Relaxed crystal structures

VO(PO4) (P4/n), relaxed in r2SCAN+D4:
{"group": "P4/n", "origin": 2, "cell": {"a": 6.01, "c": 4.293}, "sites": [["V", "2c", 0.25, 0.25, 0.2936], ["P", "2a", 0.25, 0.75, 0], ["O", "2c", 0.25, 0.25, 0.6598], ["O", "8g", 0.0499, 0.6983, 0.7927]]}

VSbO4 (C2/c), relaxed in r2SCAN+D4:
{"group": "I2/a", "cell": {"a": 4.994, "b": 11.829, "c": 5.252, "beta": 90.8}, "sites": [["Sb", "4e", 0.25, 0.6524, 0], ["V", "4e", 0.25, 0.1361, 0], ["O", "8f", 0.5212, 0.2156, 0.159], ["O", "8f", 0.3789, 0.442, 0.2757]]}

VO2F·H2O (P1), relaxed in r2SCAN+D4:
{"group": "P1", "cell": {"a": 4.322, "b": 3.397, "c": 5.527, "alpha": 76.86, "beta": 65.95, "gamma": 89.03}, "sites": [["V", "1a", 0, 0, 0], ["O", "1a", 0.3753, 1.0061, 0.9781], ["O", "1a", 0.8747, 0.4899, 0.9889], ["F", "1a", 0.7539, 0.8432, 0.3788], ["O", "1a", 0.1487, 0.1226, 0.585], ["H", "1a", 0.3684, 1.0145, 0.497], ["H", "1a", 0.9882, 1.0049, 0.5311]]}

LiVO2(OH)2 (P21), relaxed in r2SCAN+D4:
{"group": "P2_1", "cell": {"a": 6.384, "b": 5.113, "c": 5.276, "beta": 105.48}, "sites": [["Li", "2a", 0.2061, 0.996, 0.8181], ["V", "2a", 0.712, 0.0071, 0.8219], ["O", "2a", 0.7841, 0.8777, 0.1159], ["O", "2a", 0.7154, 0.3291, 0.8477], ["O", "2a", 0.9025, 0.9062, 0.6424], ["O", "2a", 0.4397, 0.9029, 0.6599], ["H", "2a", 0.8623, 0.938, 0.4506], ["H", "2a", 0.3885, 0.9235, 0.4658]]}

Li2VO3(OH) (P21), relaxed in r2SCAN+D4:
{"group": "P2_1", "cell": {"a": 6.302, "b": 4.963, "c": 10.488, "beta": 97.2}, "sites": [["Li", "2a", 0.1702, 0.9887, 0.6559], ["Li", "2a", 0.7153, 0.4933, 0.8331], ["Li", "2a", 0.9877, 0.9973, 0.9151], ["Li", "2a", 0.4787, 0.996, 0.9142], ["V", "2a", 0.6789, 0.0114, 0.6558], ["V", "2a", 0.2132, 0.4979, 0.828], ["O", "2a", 0.715, 0.8953, 0.807], ["O", "2a", 0.6784, 0.3432, 0.6628], ["O", "2a", 0.8847, 0.9058, 0.5669], ["O", "2a", 0.4259, 0.9027, 0.5795], ["O", "2a", 0.1784, 0.3785, 0.6771], ["O", "2a", 0.2136, 0.8443, 0.828], ["O", "2a", 0.0056, 0.3904, 0.9087], ["O", "2a", 0.4552, 0.3898, 0.9079], ["H", "2a", 0.8638, 0.9188, 0.4684], ["H", "2a", 0.3922, 0.9248, 0.4842]]}

V2O5·H2O (P1), relaxed in r2SCAN+D4:
{"group": "P1", "cell": {"a": 3.871, "b": 3.63, "c": 7.581, "alpha": 89.7, "beta": 80.15, "gamma": 90.62}, "sites": [["V", "1a", 0.97, 0.007, 0.1845], ["V", "1a", 0.8974, 0.5508, 0.8623], ["O", "1a", 0.8458, 0.0037, 0.4028], ["O", "1a", 0.3936, 0.0093, 0.1591], ["O", "1a", 0.9036, 0.5076, 0.1109], ["O", "1a", -0.0169, 1.0151, 0.8688], ["O", "1a", 0.493, 0.5225, 0.8486], ["O", "1a", 0.0827, 0.5081, 0.5987], ["H", "1a", 0.0074, 0.717, 0.5286], ["H", "1a", -0.0032, 0.2918, 0.5385]]}

TiVO4F·H2O (P1), relaxed in r2SCAN+D4:
{"group": "P1", "cell": {"a": 3.854, "b": 3.804, "c": 7.173, "alpha": 89.8, "beta": 76.23, "gamma": 90.72}, "sites": [["V", "1a", 0.941, 0.03, 0.159], ["Ti", "1a", 0.242, 0.4902, 0.8397], ["O", "1a", 0.5223, -0.0083, 0.1748], ["F", "1a", 0.9276, -0.0332, 0.419], ["O", "1a", 0.0318, 0.4807, 0.1361], ["O", "1a", 0.1403, -0.0111, 0.8998], ["O", "1a", 0.6849, 0.4948, 0.8188], ["O", "1a", 0.2923, 0.469, 0.5428], ["H", "1a", 0.1818, 0.6697, 0.494], ["H", "1a", 0.1537, 0.272, 0.508]]}

VSbO4 (P-1), relaxed in r2SCAN+D4:
{"group": "P-1", "cell": {"a": 5.084, "b": 6.89, "c": 5.801, "alpha": 103.26, "beta": 81.97, "gamma": 66.04}, "sites": [["V", "2i", 0.3641, 0.2387, 0.3607], ["Sb", "2i", 0.1855, 0.7619, 0.2349], ["O", "2i", 0.1099, 0.1225, 0.4321], ["O", "2i", 0.2172, 0.4499, 0.2357], ["O", "2i", 0.3343, 0.9631, 0.8329], ["O", "2i", 0.4578, 0.328, 0.6255]]}

VMoO5(OH) (P-1), relaxed in r2SCAN+D4:
{"group": "P-1", "cell": {"a": 4.067, "b": 7.223, "c": 7.213, "alpha": 89.35, "beta": 75.61, "gamma": 89.84}, "sites": [["V", "2i", 0.8201, 0.8737, 0.1737], ["Mo", "2i", 0.8127, 0.3736, 0.1969], ["O", "2i", 0.8055, 0.8731, 0.4176], ["O", "2i", 0.4293, 0.8786, 0.1768], ["O", "2i", 0.054, 0.875, 0.8904], ["O", "2i", 0.777, 0.3553, 0.4346], ["O", "2i", 0.3993, 0.3729, 0.1786], ["O", "2i", 0.0628, 0.3765, 0.8748], ["H", "2i", 1.0095, 0.831, 0.4543]]}

GaVO3(OH)2 (P-1), relaxed in r2SCAN+rVV10:
{"group": "P-1", "cell": {"a": 5.543, "b": 5.556, "c": 7.888, "alpha": 115.29, "beta": 114.05, "gamma": 65.15}, "sites": [["Ga", "1c", 0, 0.5, 0], ["Ga", "1d", 0.5, 0, 0], ["V", "2i", 0.0993, 0.1036, 0.2801], ["O", "2i", 0.1985, 0.2031, 0.1415], ["O", "2i", 0.2439, 0.2487, 0.5356], ["O", "2i", 0.7533, 0.2087, 0.2268], ["O", "2i", 0.1965, 0.7592, 0.2224], ["O", "2i", 0.681, 0.6878, 0.0933], ["H", "2i", 0.3103, 0.4109, 0.5875], ["H", "2i", 0.7165, 0.7326, 0.2341]]}

VSbO4 (P21/m), relaxed in r2SCAN+D4:
{"group": "P2_1/m", "cell": {"a": 5.299, "b": 6.984, "c": 5.08, "beta": 97.01}, "sites": [["Sb", "2e", 0.1655, 0.25, 0.1821], ["V", "2e", 0.5943, 0.25, 0.7201], ["O", "2e", 0.2999, 0.25, 0.8366], ["O", "2e", 0.5227, 0.25, 0.3784], ["O", "4f", 0.7707, 0.0583, 0.828]]}

VSbO4 (P21/c), relaxed in r2SCAN+rVV10:
{"group": "P2_1/c", "cell": {"a": 7.113, "b": 6.807, "c": 10.079, "beta": 132.22}, "sites": [["V", "4e", 0.2284, 0.2475, 0.3147], ["Sb", "4e", 0.2903, 0.7245, 0.2178], ["O", "4e", 0.085, 0.7127, 0.2876], ["O", "4e", 0.2472, 0.0831, 0.6979], ["O", "4e", 0.349, 0.0408, 0.3095], ["O", "4e", 0.3956, 0.1741, 0.0312]]}

BiVO4 (P21/m), relaxed in r2SCAN+D4:
{"group": "P2_1/m", "cell": {"a": 5.163, "b": 7.244, "c": 4.751, "beta": 98.17}, "sites": [["Bi", "2e", 0.1236, 0.25, 0.142], ["V", "2e", 0.601, 0.25, 0.6817], ["O", "2e", 0.2789, 0.25, 0.7472], ["O", "2e", 0.5677, 0.25, 0.3229], ["O", "4f", 0.7832, 0.067, 0.8242]]}

VIO5 (P21), relaxed in r2SCAN+rVV10:
{"group": "P2_1", "cell": {"a": 5.389, "b": 4.596, "c": 7.684, "beta": 104.84}, "sites": [["V", "2a", 0.2672, 0.935, 0.0354], ["I", "2a", 0.1383, 0.404, 0.3546], ["O", "2a", 0.9534, 0.2245, 0.897], ["O", "2a", 0.4722, 0.2431, 0.913], ["O", "2a", 0.3362, 0.1995, 0.2261], ["O", "2a", 0.8316, 0.2855, 0.2084], ["O", "2a", 0.1629, 0.1039, 0.5144]]}

VTeO4F (P21), relaxed in r2SCAN+rVV10:
{"group": "P2_1", "cell": {"a": 5.538, "b": 4.647, "c": 7.695, "beta": 108.2}, "sites": [["V", "2a", 0.2844, 0.935, 0.0336], ["Te", "2a", 0.1703, 0.4397, 0.3368], ["O", "2a", 0.9216, 0.2141, 0.8887], ["O", "2a", 0.4511, 0.2582, 0.9071], ["O", "2a", 0.3462, 0.2008, 0.2194], ["O", "2a", 0.8436, 0.3103, 0.2047], ["F", "2a", 0.1702, 0.0968, 0.4955]]}

VTeO4Cl (P21), relaxed in r2SCAN+D4:
{"group": "P2_1", "cell": {"a": 5.689, "b": 4.808, "c": 8.72, "beta": 111.11}, "sites": [["V", "2a", 0.2969, 0.935, 0.0333], ["Te", "2a", 0.196, 0.4427, 0.2974], ["O", "2a", 0.8894, 0.219, 0.8935], ["O", "2a", 0.44, 0.2699, 0.9167], ["O", "2a", 0.3503, 0.2066, 0.1891], ["O", "2a", 0.8592, 0.3318, 0.1812], ["Cl", "2a", 0.2244, 0.0374, 0.4969]]}

VO(SeO3)F (P21), relaxed in r2SCAN+rVV10:
{"group": "P2_1", "cell": {"a": 5.42, "b": 4.636, "c": 7.735, "beta": 109.99}, "sites": [["V", "2a", 0.2883, 0.935, 0.0204], ["Se", "2a", 0.1852, 0.2941, 0.3704], ["F", "2a", 0.9475, 0.2282, 0.9002], ["O", "2a", 0.4508, 0.2267, 0.9094], ["O", "2a", 0.3437, 0.1681, 0.2152], ["O", "2a", 0.8647, 0.2787, 0.2012], ["O", "2a", 0.1912, 0.0034, 0.4869]]}

VIO5 (Pc), relaxed in r2SCAN+D4:
{"group": "Pn", "cell": {"a": 5.385, "b": 7.621, "c": 4.647, "beta": 88.12}, "sites": [["V", "2a", 0.25, 0.0308, 0.937], ["I", "2a", 0.0134, 0.3543, 0.3755], ["O", "2a", 0.004, 0.9213, 0.249], ["O", "2a", 0.0196, 0.0978, 0.7377], ["O", "2a", 0.2641, 0.2249, 0.1999], ["O", "2a", 0.7508, 0.2105, 0.3033], ["O", "2a", 0.9694, 0.5056, 0.0874]]}

VIO5 (Cc), relaxed in r2SCAN+D4:
{"group": "Cc", "cell": {"a": 9.166, "b": 6.389, "c": 7.074, "beta": 111.81}, "sites": [["V", "4a", 0, 0.0059, 0], ["I", "4a", 0.006, 0.4836, 0.271], ["O", "4a", 0.0343, 0.2933, 0.4846], ["O", "4a", 0.0437, 0.2936, 0.0931], ["O", "4a", 0.0425, 0.0587, 0.7888], ["O", "4a", 0.2993, 0.0074, 0.6654], ["O", "4a", 0.3135, 0.4901, 0.4183]]}

VIO5 (P21), relaxed in r2SCAN+D4:
{"group": "P2_1", "cell": {"a": 5.413, "b": 4.625, "c": 7.743, "beta": 104.34}, "sites": [["V", "2a", 0.2661, 0.935, 0.0343], ["I", "2a", 0.1362, 0.3999, 0.352], ["O", "2a", 0.9526, 0.2266, 0.899], ["O", "2a", 0.4746, 0.246, 0.9145], ["O", "2a", 0.3321, 0.2005, 0.2226], ["O", "2a", 0.8292, 0.2913, 0.2085], ["O", "2a", 0.1593, 0.1022, 0.5093]]}

VIO5 (P2), relaxed in r2SCAN+D4:
{"group": "P2", "cell": {"a": 6.336, "b": 4.346, "c": 6.943, "beta": 90.15}, "sites": [["V", "1a", 0, 0, 0], ["V", "1b", 0, 0.1996, 0.5], ["I", "2e", 0.4945, 0.0685, 0.2506], ["O", "1a", 0, 0.6379, 0], ["O", "1b", 0, 0.5618, 0.5], ["O", "2e", 0.0571, 0.0984, 0.7497], ["O", "2e", 0.2941, 0.1029, 0.051], ["O", "2e", 0.2955, 0.1026, 0.4507], ["O", "2e", 0.4829, 0.6636, 0.7466]]}
